Relaxed structures: In0.25Ga0.75As0.1875Sb0.8125/Al0.0625Ga0.9375Sb on GaSb(001)

Each layer is strained to the substrate's lattice, and an alloy is one quasirandom cell.

A superlattice of the two layers (Al2As4Ga39In7Sb44), relaxed in r2SCAN:
96
Lattice="8.6394 0 0 0 8.6394 0 0 0 36.7841" pbc="T T T"
Ga 4.325 4.346 0.722
Ga 8.633 4.361 0.691
In 0.106 8.607 0.774
Ga 4.218 8.598 0.788
Sb 2.149 4.406 2.211
Sb 6.49 4.395 2.246
As 2.252 8.541 2.297
Sb 6.398 8.57 2.272
In 2.164 2.085 3.78
Ga 2.183 6.549 3.769
Ga 6.475 6.496 3.841
In 6.49 2.154 3.916
Sb 0.019 6.511 5.334
Sb 4.315 6.499 5.347
Sb 0.052 2.124 5.597
Sb 4.28 2.133 5.558
Ga 4.321 4.373 6.897
Ga 8.637 4.398 6.945
Ga 0.085 8.547 7.042
Ga 4.246 8.575 7.004
Sb 2.191 4.441 8.395
As 2.186 8.501 8.404
Sb 6.441 4.359 8.473
Sb 6.462 8.609 8.487
In 2.175 2.066 9.856
Ga 2.261 6.561 9.941
Ga 6.45 2.157 9.975
Ga 6.351 6.497 10.047
Sb 0.02 6.454 11.362
As 4.275 6.528 11.441
Sb 8.581 2.213 11.503
Sb 4.362 2.133 11.575
Ga 4.303 4.479 12.869
Ga 0.012 4.392 12.957
Ga 4.258 8.497 13
In 0.079 8.591 13.116
Sb 2.185 4.427 14.442
Sb 6.454 4.462 14.426
As 2.295 8.519 14.534
Sb 6.363 8.519 14.587
In 2.23 2.084 15.989
Ga 2.195 6.547 16.029
In 6.427 2.215 16.071
Ga 6.456 6.444 16.153
Sb 0.033 6.49 17.589
Sb 0.03 2.162 17.699
Sb 4.294 6.467 17.659
Sb 4.301 2.169 17.824
Ga 0.036 4.354 19.167
Al 0.002 8.618 19.188
Ga 4.323 8.594 19.237
Ga 4.289 4.362 19.254
Sb 6.502 4.341 20.701
Sb 2.158 8.618 20.744
Sb 6.487 8.618 20.74
Sb 2.141 4.341 20.764
Ga 2.158 2.154 22.248
Ga 6.486 2.17 22.227
Ga 2.153 6.484 22.292
Ga 6.491 6.468 22.267
Sb 4.326 2.163 23.76
Sb 8.636 2.158 23.769
Sb 4.328 6.475 23.783
Sb 8.636 6.478 23.801
Ga 4.324 0.003 25.293
Ga 8.637 0.005 25.3
Ga 0 4.312 25.302
Ga 4.321 4.314 25.295
Sb 2.16 -0.001 26.818
Sb 6.481 0 26.819
Sb 2.163 4.315 26.818
Sb 6.477 4.315 26.819
Ga 2.16 2.16 28.339
Ga 6.479 2.157 28.336
Ga 2.159 6.474 28.342
Ga 6.48 6.477 28.338
Sb 4.322 2.151 29.852
Sb 8.636 2.166 29.859
Sb 4.323 6.484 29.862
Sb 8.636 6.469 29.872
Al 0 0.006 31.399
Ga 4.318 0.004 31.39
Ga 4.332 4.311 31.359
Ga 8.627 4.31 31.4
Sb 2.172 0.011 32.927
Sb 6.465 0.013 32.926
Sb 2.185 4.305 32.873
Sb 6.453 4.304 32.928
Ga 2.185 2.185 34.443
Ga 2.186 6.452 34.391
Ga 6.447 6.484 34.427
Ga 6.447 2.151 34.485
Sb 0.016 2.231 35.941
Sb 0.012 6.418 35.863
Sb 4.294 2.141 36.043
Sb 4.299 6.485 35.97
